Relaxed crystal structures

Bi4InS7 (Cm), relaxed in r2SCAN+rVV10:
{"group": "Cm", "cell": {"a": 13.053, "b": 4.005, "c": 11.845, "beta": 106.65}, "sites": [["Bi", "2a", 0, 0, 0], ["Bi", "2a", 0.1371, 0, 0.4356], ["Bi", "2a", 0.31, 0, 0.1662], ["Bi", "2a", 0.6808, 0, 0.7956], ["In", "2a", 0.8965, 0, 0.5655], ["S", "2a", 0.0381, 0, 0.7762], ["S", "2a", 0.2925, 0, 0.6407], ["S", "2a", 0.3421, 0, 0.9469], ["S", "2a", 0.5211, 0, 0.5226], ["S", "2a", 0.6606, 0, 0.0318], ["S", "2a", 0.7522, 0, 0.3614], ["S", "2a", 0.9603, 0, 0.2151]]}

K2InBi (Pbcm), relaxed in r2SCAN+rVV10:
{"group": "Pbcm", "cell": {"a": 7.015, "b": 13.762, "c": 5.984}, "sites": [["K", "4d", 0.0842, 0.1639, 0.25], ["K", "4d", 0.3319, 0.477, 0.25], ["In", "4c", 0.579, 0.25, 0], ["Bi", "4d", 0.1741, 0.8973, 0.25]]}

Sr5In2Bi6 (Pbam), relaxed in r2SCAN+rVV10:
{"group": "Pbam", "cell": {"a": 7.837, "b": 24.669, "c": 4.758}, "sites": [["Sr", "2a", 0, 0, 0], ["Sr", "4g", 0.0355, 0.4112, 0], ["Sr", "4g", 0.2311, 0.2448, 0], ["In", "4h", 0.1807, 0.1208, 0.5], ["Bi", "4g", 0.0386, 0.8642, 0], ["Bi", "4h", 0.0077, 0.6882, 0.5], ["Bi", "4h", 0.1956, 0.5024, 0.5]]}

Na3InBi2 (P21/c), relaxed in r2SCAN+rVV10:
{"group": "P2_1/c", "cell": {"a": 18.706, "b": 9.192, "c": 12.569, "beta": 98.81}, "sites": [["Na", "4e", 0.05, 0.1863, 0.0836], ["Na", "4e", 0.0713, 0.0667, 0.8061], ["Na", "4e", 0.119, 0.6816, 0.7677], ["Na", "4e", 0.219, 0.1783, 0.4252], ["Na", "4e", 0.2376, 0.0652, 0.1465], ["Na", "4e", 0.285, 0.6854, 0.1093], ["Na", "4e", 0.3889, 0.1512, 0.7554], ["Na", "4e", 0.4096, 0.0753, 0.48], ["Na", "4e", 0.4486, 0.6762, 0.4302], ["In", "4e", 0.094, 0.5638, 0.0508], ["In", "4e", 0.2515, 0.5763, 0.385], ["In", "4e", 0.417, 0.5617, 0.7172], ["Bi", "4e", 0.0425, 0.1086, 0.355], ["Bi", "4e", 0.1243, 0.6308, 0.5017], ["Bi", "4e", 0.2094, 0.1032, 0.6879], ["Bi", "4e", 0.2958, 0.6202, 0.8464], ["Bi", "4e", 0.3678, 0.0953, 0.0131], ["Bi", "4e", 0.4688, 0.6342, 0.1691]]}

KIn2Bi3 (P-421m), relaxed in r2SCAN+rVV10:
{"group": "P-42_1m", "cell": {"a": 6.647, "c": 8.996}, "sites": [["K", "2c", 0, 0.5, 0.1871], ["In", "4e", 0.1476, 0.6476, 0.8185], ["Bi", "2a", 0, 0, 0], ["Bi", "4e", 0.2451, 0.7451, 0.5064]]}

In2Bi (P63/mmc), relaxed in PBEsol:
{"group": "P6_3/mmc", "cell": {"a": 5.448, "c": 6.495}, "sites": [["In", "2a", 0, 0, 0], ["In", "2c", "1/3", "2/3", 0.25], ["Bi", "2d", "1/3", "2/3", 0.75]]}

Ba5In2Bi6 (Pbam), relaxed in r2SCAN+rVV10:
{"group": "Pbam", "cell": {"a": 8.13, "b": 26.068, "c": 4.881}, "sites": [["Ba", "2a", 0, 0, 0], ["Ba", "4g", 0.0414, 0.4114, 0], ["Ba", "4g", 0.2342, 0.2471, 0], ["In", "4h", 0.1895, 0.1218, 0.5], ["Bi", "4g", 0.0193, 0.8652, 0], ["Bi", "4h", 0.0119, 0.6869, 0.5], ["Bi", "4h", 0.1865, 0.5075, 0.5]]}
